Relaxed structures: amorphous Sn55Ge29Zn16 oxide

A learned potential made each cell by melting and quenching, and DFT then relaxed it at 0 K.

A cell of the glass, with its volume free (Ge10O63Sn19Zn5), relaxed in r2SCAN+rVV10:
97
Lattice="10.6815 0 0 0 10.6815 0 0 0 10.6815" pbc="T T T"
O 1.081 2.483 0.032
O 8.513 7.023 0.039
O 4.857 7.883 0.171
O 9.165 4.007 0.398
O 6.606 4.705 0.437
O 9.78 9.114 0.526
Zn 5.101 9.84 0.582
Sn 1.975 4.19 0.808
O 2.103 6.09 0.812
Ge 7.579 1.15 0.942
O 9.415 1.165 0.997
O 3.839 0.614 1.344
Sn 0.249 10.26 1.621
O 6.877 10.376 1.562
Sn 8.85 7.922 1.836
Zn 5.116 7.221 1.945
Ge 7.141 4.061 2.049
O 7.058 2.326 2.125
O 1.374 1.093 2.267
O 0.476 3.769 2.268
O 10.258 6.689 2.387
Zn 1.86 7.18 2.407
O 1.74 9.139 2.362
O 6.951 7.869 2.459
O 4.513 9.071 2.523
O 2.973 3.537 2.566
O 3.744 6.397 2.902
O 5.769 4.625 3.007
O 9.522 9.434 3.138
Sn 3.105 10.573 3.08
O 8.363 4.6 3.196
Ge 4.059 4.737 3.252
Sn 6.221 9.561 3.406
Ge 1.245 2.527 3.474
Sn 10.365 5.144 3.602
O 5.046 0.517 3.873
O 10.234 1.989 3.958
O 1.339 6.291 4.265
O 2.454 1.534 4.398
O 1.051 3.9 4.772
O 7.38 10.426 4.806
O 7.965 7.607 4.895
O 2.681 9.803 4.943
O 3.737 4.681 4.999
O 5.268 8.151 5.105
Sn 9.127 9.232 5.123
Zn 7.705 4.354 5.2
O 6.261 3.126 5.382
O 9.342 5.356 5.405
Sn 5.884 1.154 5.552
Ge 10.01 1.677 5.64
Ge 2.046 5.266 5.578
Ge 6.608 7.385 5.99
O 10.091 10.672 5.989
O 10.429 8.022 6.077
O 6.267 5.664 6.2
Sn 3.573 8.579 6.229
O 8.674 2.565 6.276
Sn 2.625 0.845 6.354
O 4.208 2.085 6.364
O 0.848 2.033 6.552
Sn 4.851 4.01 6.617
Ge 9.958 6.454 6.642
O 2.888 6.737 6.562
O 4.659 10.343 6.574
O 0.733 5.482 6.982
O 2.778 4.28 7.236
O 7.176 8.609 7.211
O 6.853 0.862 7.362
O 2.182 9.792 7.393
O 4.624 8.239 8.073
Sn 7.794 2.443 8.16
O 8.468 4.27 8.235
O 9.25 6.67 8.234
Sn 5.765 10.046 8.233
Sn 1.093 3.053 8.253
O 5.874 3.461 8.255
O 2.414 1.587 8.43
Sn 2.225 6.027 8.462
O 9.648 9.633 8.485
Sn 0.852 9.41 8.827
O 9.938 2.173 8.914
O 6.731 6.595 8.964
Sn 8.312 8.288 9.041
O 4.109 5.66 9.167
O 1.495 7.639 9.209
Ge 5.109 7.098 9.351
O 1.162 4.631 9.452
O 4.531 0.126 9.592
O 6.92 9.499 9.739
Sn 8.139 5.303 9.822
O 7.294 1.823 10.043
Zn 5.119 3.92 9.952
Sn 2.964 1.173 10.345
O 1.381 10.492 10.425
O 3.517 3.151 10.56
Ge 9.996 2.529 10.675

A cell of the glass, with its volume free (Ge10O64Sn19Zn6), relaxed in r2SCAN+rVV10:
99
Lattice="10.7419 0 0 0 10.7419 0 0 0 10.7419" pbc="T T T"
Ge 6.54 2.291 0.092
O 9.345 3.969 0.307
O 3.423 9.557 0.254
O 1.005 2.582 0.396
Ge 1.799 8.899 0.371
O 8.684 9.958 0.477
O 9.519 6.77 0.749
O 6.155 8.528 0.794
O 1.051 10.636 0.853
O 6.504 3.904 1.061
Sn 6.861 10.305 1.412
Sn 2.343 1.482 1.491
O 4.567 5.85 1.538
O 7.021 1.546 1.702
Sn 10.515 3.472 1.795
O 1.381 8.304 2.008
Sn 10.046 10.346 1.951
O 4.084 2.481 2.118
O 9.769 1.602 2.18
O 0.761 5.152 2.265
Zn 5.274 7.431 2.361
Sn 5.151 4.211 2.538
Sn 10.601 6.866 2.594
O 3.051 0.17 2.862
O 9.442 8.522 2.895
O 1.395 2.661 3.006
O 5.643 10.434 3.019
O 8.898 3.857 3.12
O 8.276 10.601 3.183
Sn 8.049 2.048 3.335
O 6.728 8.181 3.638
O 0.622 10.551 3.562
Sn 4.61 1.278 3.728
O 4.083 8.372 3.687
Sn 2.195 9.16 3.706
O 6.106 2.688 3.905
O 5.998 5.511 3.901
O 3.637 4.419 4.037
O 9.652 6.087 4.284
Ge 2.239 3.392 4.385
O 0.953 7.647 4.357
Ge 8.262 9.086 4.391
Zn 7.664 6.21 4.587
Ge 5.486 9.287 4.57
Zn 9.814 4.153 4.803
O 3.103 1.981 5.017
Sn 10.47 0.6 5.15
O 9.148 2.029 5.056
O 4.576 0.035 5.32
O 7.008 10.051 5.341
O 0.949 3.901 5.45
O 9.698 9.592 5.451
Sn 4.97 5.127 5.614
O 8.307 7.696 5.65
O 2.493 9.326 5.796
O 3.496 6.367 5.904
Sn 10.328 7.442 5.857
O 5.239 8.423 6.214
O 6.859 5.348 6.437
O 1.008 1.035 6.479
Ge 3.554 7.977 6.525
Sn 2.943 0.546 6.572
O 4.578 3.602 6.679
O 9.504 4.837 6.689
O 1.024 6.264 6.912
Zn 6.673 9.863 7.227
O 7.746 2.77 7.537
Sn 0.622 4.333 7.5
Ge 7.965 4.498 7.503
O 10.393 8.291 7.726
O 4.398 1.235 7.887
O 8.226 0.05 7.997
O 2.037 2.899 7.962
O 2.981 8.078 8.148
O 10.308 2.809 8.42
Sn 3.993 3.257 8.51
O 2.241 10.719 8.501
Ge 8.798 1.71 8.576
Sn 1.207 7.305 8.71
O 5.488 9.425 8.786
O 8.066 5.285 9.144
O 7.87 8.161 9.091
O 3.186 4.898 9.185
O 0.168 5.55 9.209
Sn 9.374 9.47 9.18
O 10.208 0.562 9.275
Sn 1.147 1.609 9.296
O 5.698 3.269 9.548
Sn 4.091 10.735 9.536
O 5.476 6.624 9.647
Ge 6.263 8.154 9.777
O 0.344 8.724 10.038
O 8.086 1.912 10.144
Zn 6.348 5.052 10.226
O 3.121 1.649 10.308
Ge 9.505 5.494 10.309
O 2.162 7.203 10.505
Zn 3.687 6.062 10.559
O 5.693 0.632 10.693

A cell of the glass, with its volume free (Ge10O63Sn19Zn5), relaxed in r2SCAN+rVV10:
97
Lattice="10.8131 0 0 0 10.8131 0 0 0 10.8131" pbc="T T T"
Ge 3.251 3.383 0.12
O 4.158 9.944 0.14
O 0.438 6.588 0.202
O 9.008 0.373 0.266
Ge 0.283 8.372 0.339
O 1.785 9.27 0.361
Ge 8.046 1.826 0.577
Zn 5.119 6.114 0.618
O 2.71 1.933 1.092
Ge 3.398 8.586 1.073
O 0.084 4.24 1.538
O 8.445 5.424 1.451
Zn 1.646 5.735 1.647
O 4.912 7.816 1.614
O 10.173 8.868 1.724
O 0.403 1.022 1.963
O 2.84 4.22 1.987
O 8.067 2.526 2.208
O 2.212 7.468 2.281
Sn 1.4 2.657 2.526
O 5.634 5.588 2.537
Ge 10.37 10.443 2.51
O 3.233 9.76 2.661
O 7.022 8.45 2.81
Sn 9.314 4.396 2.914
O 8.757 0.052 2.968
Ge 5.757 7.261 3.144
O 5.909 0.444 3.238
Zn 4.288 4.551 3.409
Sn 3.976 0.386 3.861
O 2.686 1.916 3.943
Sn 6.925 2.131 3.923
O 0.155 3.538 3.942
O 0.503 9.757 3.94
Sn 2.473 8.384 4.039
Sn 7.433 9.874 4.04
O 9.431 5.933 4.209
O 5.166 2.975 4.257
O 7.843 3.888 4.264
O 4.42 7.538 4.399
O 6.845 6.875 4.749
O 10.29 1.29 5.017
O 3.251 4.611 5.086
Zn 10.215 7.493 5.087
O 1.343 7.286 5.206
O 3.02 9.921 5.201
O 7.574 0.77 5.296
O 9.074 9.265 5.317
Ge 10.461 10.427 5.399
Sn 7.98 5.449 5.603
O 6.115 9.513 5.657
O 4.479 0.975 5.826
Sn 3.677 2.826 5.829
Sn 0.005 3.02 5.918
Zn 2.307 5.886 6.178
Sn 5.666 7.553 6.243
O 1.838 2.253 6.631
O 8.929 3.961 6.608
O 0.636 4.842 6.551
O 9.252 6.695 6.72
O 0.569 10.119 6.82
O 6.265 5.657 6.853
Sn 3.984 10.127 6.981
Sn 7.251 10.537 7.104
O 4.08 8.171 7.217
O 4.774 3.163 7.524
O 10.245 2.072 7.664
Ge 10.423 5.81 7.673
O 7.034 8.273 7.662
O 7.379 1.651 7.868
O 3.455 5.613 7.903
Sn 0.995 0.858 7.968
O 0.882 6.883 8.246
O 8.868 10.376 8.191
O 5.517 10.799 8.162
Sn 8.666 3.081 8.418
O 2.734 10.704 8.369
Sn 5.288 4.94 8.482
O 10.207 4.538 8.916
Sn 5.693 1.921 8.969
O 6.838 3.802 9.056
Ge 7.326 7.507 9.243
Sn 2.247 6.087 9.406
O 8.719 6.456 9.431
O 5.895 6.554 9.621
O 10.315 8.984 9.743
O 3.829 2.017 9.773
O 0.956 1.041 9.904
Ge 8.846 9.925 9.876
O 1.906 4.293 10.208
O 7.495 8.895 10.314
Sn 2.721 0.346 10.459
O 8.968 3.044 10.458
O 4.621 4.433 10.495
O 6.448 1.54 10.794
Sn 9.635 5.151 10.757
O 3.268 7.034 10.751

A cell of the glass, with its volume free (Ge10O64Sn19Zn6), relaxed in r2SCAN+rVV10:
99
Lattice="10.9436 0 0 0 10.9436 0 0 0 10.9436" pbc="T T T"
O 0.492 5.859 0.237
Sn 2.523 10.483 0.231
Sn 8.715 10.433 0.368
O 8.155 6.809 0.583
O 4.929 2.948 0.751
O 10.175 3.317 0.762
O 1.38 8.727 0.78
O 1.172 0.877 1.085
O 5.941 5.515 1.088
Zn 5.369 1.081 1.322
O 3.69 0.087 1.769
O 3.108 5.42 1.848
O 7.489 9.526 1.772
O 10.195 10.023 1.812
O 8.635 1.057 1.932
Ge 7.712 7.748 1.961
Sn 4.839 4.405 2.219
Ge 0.407 8.788 2.333
Sn 9.069 3.04 2.37
O 7.147 3.457 2.845
O 6.377 7.247 2.944
O 9.123 7.879 2.971
Zn 0.293 0.606 3.058
O 6.098 0.632 3.068
O 0.58 7.213 3.148
O 4.28 8.78 3.344
O 1.392 9.885 3.334
O 4.349 2.755 3.445
O 9.8 4.744 3.378
Zn 2.245 6.16 3.44
Sn 8.003 10.739 3.429
O 10.427 2.257 3.638
Sn 3.266 10.502 3.665
O 1.81 4.064 4.006
O 5.251 5.014 4.091
Sn 6.247 2.267 4.174
O 2.264 1.227 4.287
Sn 9.759 6.631 4.325
O 9.825 10.458 4.273
Ge 6.387 6.289 4.411
Ge 2.921 2.809 4.566
Ge 5.402 9.115 4.657
O 7.108 9.465 4.66
Sn 10.92 3.799 4.834
O 7.997 1.39 4.854
O 7.936 6.006 5.083
O 2.737 6.637 5.158
O 4.437 10.445 5.323
O 5.586 7.514 5.526
O 10.594 5.547 5.818
O 10.03 8.131 5.764
Ge 9.874 9.883 5.917
O 5.925 1.894 6.087
O 3.559 3.462 6.073
O 0.655 2.726 6.333
Sn 3.334 5.488 6.549
Ge 7.574 1.057 6.649
O 0.39 10.594 6.655
O 5.466 5.202 6.761
O 8.547 10.513 6.87
Zn 5.374 3.335 7.153
Zn 9.984 6.875 7.291
O 8.286 2.413 7.55
Sn 6.059 7.04 7.481
O 7.985 7.602 7.641
O 1.852 4.974 7.844
Ge 1.287 3.309 7.852
O 4.011 6.847 7.876
O 2.773 9.451 7.874
Ge 1.115 9.925 8.077
O 6.608 0.596 8.222
O 0.309 8.366 8.32
O 5.295 8.829 8.278
O 2.594 2.256 8.367
Ge 3.573 8.238 8.875
O 5.684 3.025 9.061
O 10.908 3.206 9.071
O 9.801 6.337 9.21
O 6.501 6.355 9.346
Sn 7.668 1.996 9.411
Sn 5.651 10.362 9.553
O 1.158 10.889 9.596
Sn 8.17 7.583 9.665
O 2.371 7.153 9.835
Sn 3.755 2.672 9.943
O 4.019 4.755 9.899
O 4.051 0.7 10.148
O 9.399 0.992 10.123
O 7.289 9.34 10.125
Sn 0.371 7.614 10.187
O 7.936 3.809 10.277
Sn 6.095 4.678 10.299
Zn 9.858 4.675 10.269
O 9.69 8.787 10.443
O 3.993 9.178 10.405
Sn 0.299 1.956 10.625
O 6.751 0.756 10.841
O 2.03 3.278 10.887
Sn 2.382 5.331 10.908

A cell of the glass, with its volume free (Ge10O63Sn19Zn5), relaxed in r2SCAN+rVV10:
97
Lattice="10.8062 0 0 0 10.8062 0 0 0 10.8062" pbc="T T T"
O 0.789 7.869 0.118
O 3.999 9.819 0.229
O 5.403 1.818 0.266
O 5.261 4.411 0.275
O 2.132 4.221 0.366
Sn 3.692 2.934 0.508
Ge 7.894 8.648 0.788
O 9.967 5.344 0.919
O 9.728 9.447 0.92
O 9.959 1.267 0.988
O 6.457 7.395 0.961
O 3.566 7.09 1.112
O 7.747 2.874 1.21
Sn 9.63 3.349 1.297
Zn 1.135 5.335 1.514
Ge 3.732 8.764 1.583
O 7.633 10.487 1.846
Zn 6.441 1.178 1.871
Sn 0.564 8.464 2.048
Ge 9.334 0.083 2.2
O 3.042 2.631 2.527
O 0.287 3.726 2.516
O 8.219 8.031 2.462
O 2.33 9.277 2.48
O 0.883 6.705 2.815
O 5.05 8.564 2.818
O 6.384 5.696 3.011
Ge 6.637 7.386 2.959
O 4.613 0.327 3.065
O 5.808 2.729 3.057
O 10.51 9.831 3.222
Ge 4.332 1.962 3.58
O 9.269 1.104 3.659
Sn 1.308 2.868 3.885
O 8.491 4.033 4.021
Sn 6.528 4.189 4.374
Sn 4.703 9.661 4.526
O 1.287 1.044 4.592
O 2.066 4.589 4.6
Zn 1.141 6.262 4.633
O 4.61 4.793 4.663
O 6.577 8.003 4.692
Sn 10.328 0.071 5.074
O 3.534 2.326 5.115
O 6.241 10.663 5.214
O 10.725 2.949 5.382
Ge 9.482 4.136 5.454
O 10.175 5.786 5.513
O 9.475 8.818 5.495
O 3.153 10.451 5.495
O 6.298 2.682 5.734
Ge 3.374 4.091 5.747
Zn 5.141 6.539 5.719
O 4.076 8.108 5.75
Sn 7.581 9.408 5.805
O 6.818 5.598 5.994
O 1.268 7.57 6.06
O 8.707 0.412 6.331
Sn 2.054 1.267 6.616
O 0.781 10.394 6.635
Sn 10.169 7.408 6.756
Sn 2.506 9.029 6.753
O 2.275 3.258 6.955
O 8.608 3.654 6.961
O 3.89 5.309 6.983
Sn 7.403 1.841 7.088
O 7.507 8.602 7.61
Sn 7.366 5.138 7.82
O 3.202 0.345 7.94
O 9.025 6.264 7.942
O 6.45 0.306 7.992
O 0.651 1.884 8.266
O 6.021 3.582 8.373
O 0.094 8.059 8.484
Ge 4.452 4.802 8.571
O 2.716 8.709 8.704
O 5.824 6.098 8.82
Ge 7.421 9.915 8.797
O 0.714 5.393 8.995
O 8.163 1.951 9.12
O 9.188 10.238 9.144
O 3.558 3.371 9.172
Sn 1.493 3.494 9.274
Zn 1.896 7.044 9.393
Sn 10.088 1.236 9.636
O 3.51 6.008 9.55
Sn 2.692 10.584 9.749
O 8.001 4.735 9.755
Sn 9.698 5.833 9.836
Ge 10.374 8.949 9.947
O 0.667 10.427 9.987
O 10.446 3.169 10.223
Sn 6.794 3.12 10.277
O 8.933 7.711 10.285
O 6.868 9.486 10.372
O 2.371 1.595 10.577
Sn 5.056 6.39 10.8
